Relaxed structures from a DFT study of N on Se's site next to P on Se's site in WSe2 (P63/mmc); 2H polytype, at the measured lattice

They can include metastable forms, forms that only their symmetry keeps from distorting, and reference structures, such as a clean host or a free molecule. Many lattices were held, and may come from another functional. Learned potentials proposed many of the starting structures, and made any amorphous part.

A supercell with the defect (1 N, 1 P, 78 Se and 40 W atoms), relaxed in r2SCAN:
120
Lattice="6.564 -11.3692 0 3.282 0 12.96 -11.487 -8.5269 0" pbc="T T T"
Se -3.289 -18.951 1.551
Se -4.924 -16.114 1.555
Se -1.64 -16.109 1.561
Se -6.566 -13.265 1.559
Se -3.281 -13.264 1.564
Se 0.001 -13.263 1.571
Se 3.282 -13.263 1.568
Se -8.21 -10.418 1.56
Se -4.923 -10.421 1.563
Se -1.64 -10.423 1.569
Se 1.639 -10.425 1.569
Se 4.929 -10.421 1.557
Se -6.566 -7.58 1.56
Se -3.279 -7.579 1.567
Se -0.002 -7.58 1.57
Se 3.28 -7.583 1.563
Se -4.922 -4.736 1.567
Se -1.64 -4.738 1.569
Se 1.639 -4.737 1.563
Se 0.003 -1.895 1.561
W -4.921 -18.003 3.228
W -1.645 -18.005 3.226
W -6.562 -15.161 3.227
W -3.285 -15.161 3.227
W -0.001 -15.161 3.233
W -8.204 -12.317 3.228
W -4.923 -12.32 3.227
W -1.642 -12.318 3.237
W 1.642 -12.318 3.239
W 4.926 -12.315 3.231
W -9.849 -9.47 3.229
W -6.567 -9.474 3.23
W -3.282 -9.474 3.232
W -0.001 -9.477 3.238
W 3.285 -9.477 3.231
W -4.923 -6.632 3.23
W -1.641 -6.633 3.238
W 1.642 -6.632 3.233
W -3.283 -3.79 3.236
W 0.002 -3.788 3.233
Se -3.283 -18.949 4.901
Se -4.924 -16.108 4.899
Se -1.646 -16.11 4.898
Se -6.564 -13.267 4.898
Se -3.285 -13.269 4.901
Se -0.001 -13.267 4.907
Se 3.286 -13.264 4.906
Se -8.211 -10.424 4.895
Se -4.923 -10.426 4.895
Se -1.644 -10.423 4.907
Se 1.643 -10.422 4.906
Se 4.926 -10.423 4.901
Se -6.566 -7.576 4.895
Se -3.285 -7.58 4.905
Se 0.002 -7.58 4.907
Se 3.285 -7.58 4.899
Se -4.925 -4.74 4.905
Se -1.64 -4.736 4.906
Se 1.645 -4.737 4.901
Se 0.002 -1.892 4.903
Se -6.563 -9.479 7.847
Se -1.63 -18.005 8.042
Se -3.29 -15.162 8.087
Se 0.012 -15.17 8.102
Se 3.296 -15.156 8.094
Se -4.92 -12.309 8.078
Se -1.637 -12.321 8.093
Se 1.646 -12.323 8.096
Se 4.935 -12.316 8.093
Se -3.287 -9.474 8.083
Se -0.004 -9.475 8.094
Se 3.281 -9.478 8.087
Se 6.56 -9.466 8.071
Se -4.924 -6.63 8.101
Se -1.631 -6.626 8.084
Se 1.644 -6.631 8.084
Se 4.92 -6.636 8.07
Se 0.011 -3.786 8.089
Se 3.284 -3.784 8.068
Se 1.659 -0.95 8.075
W -3.287 -13.261 9.749
W -5.038 -10.356 9.696
W 8.229 -10.403 9.735
W -6.589 -7.708 9.722
W 3.285 -7.575 9.749
W 6.553 -7.581 9.747
W 1.655 -4.729 9.747
W 4.922 -4.737 9.736
W 3.394 -1.838 9.689
W -1.646 -16.147 9.754
W 1.66 -16.106 9.765
W -0.001 -13.274 9.763
W 3.295 -13.264 9.762
W -1.656 -10.422 9.755
W 1.641 -10.424 9.758
W 4.933 -10.416 9.751
W -3.272 -7.577 9.751
W 0.003 -7.574 9.757
W -1.626 -4.736 9.758
W 0.029 -1.888 9.75
N -6.565 -9.465 10.643
P -1.61 -18.046 11.246
Se -3.285 -15.169 11.41
Se -0.004 -15.19 11.422
Se 3.301 -15.16 11.431
Se -4.952 -12.259 11.383
Se -1.652 -12.32 11.419
Se 1.645 -12.322 11.426
Se 4.952 -12.31 11.418
Se -3.353 -9.477 11.396
Se -0.011 -9.473 11.42
Se 3.288 -9.471 11.42
Se 6.586 -9.475 11.415
Se -4.959 -6.682 11.389
Se -1.635 -6.631 11.426
Se 1.654 -6.622 11.419
Se 4.922 -6.623 11.416
Se 0.027 -3.779 11.419
Se 3.317 -3.729 11.387
Se 1.736 -0.931 11.391
